Relaxed crystal structures

NaCuZrTe3 (Pnma), relaxed in r2SCAN+rVV10:
{"group": "Pnma", "cell": {"a": 14.413, "b": 4.076, "c": 11.007}, "sites": [["Na", "4c", 0.2259, 0.25, 0.0504], ["Cu", "4c", 0.4927, 0.25, 0.5914], ["Zr", "4c", 0.0094, 0.25, 0.3179], ["Te", "4c", 0.1052, 0.25, 0.5625], ["Te", "4c", 0.3583, 0.25, 0.7509], ["Te", "4c", 0.3923, 0.25, 0.3859]]}

BaYCuTe3 (Cmcm), relaxed in PBEsol:
{"group": "Cmcm", "cell": {"a": 4.359, "b": 14.632, "c": 11.231}, "sites": [["Ba", "4c", 0, 0.7499, 0.25], ["Cu", "4c", 0, 0.4674, 0.25], ["Y", "4a", 0, 0, 0], ["Te", "4c", 0, 0.0705, 0.25], ["Te", "8f", 0, 0.3615, 0.0611]]}

CsLaCuTe3 (Cmcm), relaxed in r2SCAN+rVV10:
{"group": "Cmcm", "cell": {"a": 4.445, "b": 16.144, "c": 12.2}, "sites": [["Cs", "4c", 0, 0.7359, 0.25], ["Cu", "4c", 0, 0.4547, 0.25], ["La", "4a", 0, 0, 0], ["Te", "4c", 0, 0.0452, 0.25], ["Te", "8f", 0, 0.3674, 0.068]]}

CsCuThTe3 (Pnma), no spin, relaxed in r2SCAN+rVV10:
{"group": "Pnma", "cell": {"a": 13.538, "b": 4.498, "c": 13.603}, "sites": [["Cs", "4c", 0.3201, 0.25, 0.0171], ["Th", "4c", 0.4766, 0.25, 0.336], ["Cu", "4c", 0.1832, 0.25, 0.7556], ["Te", "4c", 0.2404, 0.25, 0.2991], ["Te", "4c", 0.3969, 0.25, 0.5579], ["Te", "4c", 0.0148, 0.25, 0.6756]]}

CsLaCuTe3 (C2/m), relaxed in r2SCAN+rVV10:
{"group": "C2/m", "cell": {"a": 15.317, "b": 4.56, "c": 12.102, "beta": 96.1}, "sites": [["Cs", "4i", 0.3715, 0, 0.3909], ["La", "4i", 0.1338, 0, 0.0726], ["Cu", "4i", 0.6269, 0, 0.2651], ["Te", "4i", 0.1014, 0, 0.3542], ["Te", "4i", 0.768, 0, 0.1555], ["Te", "4i", 0.485, 0, 0.114]]}

RbCuThTe3 (Cmcm), relaxed in r2SCAN+rVV10:
{"group": "Cmcm", "cell": {"a": 4.427, "b": 15.891, "c": 11.612}, "sites": [["Rb", "4c", 0, 0.7449, 0.25], ["Cu", "4c", 0, 0.4683, 0.25], ["Th", "4a", 0, 0, 0], ["Te", "4c", 0, 0.0659, 0.25], ["Te", "8f", 0, 0.3701, 0.0668]]}
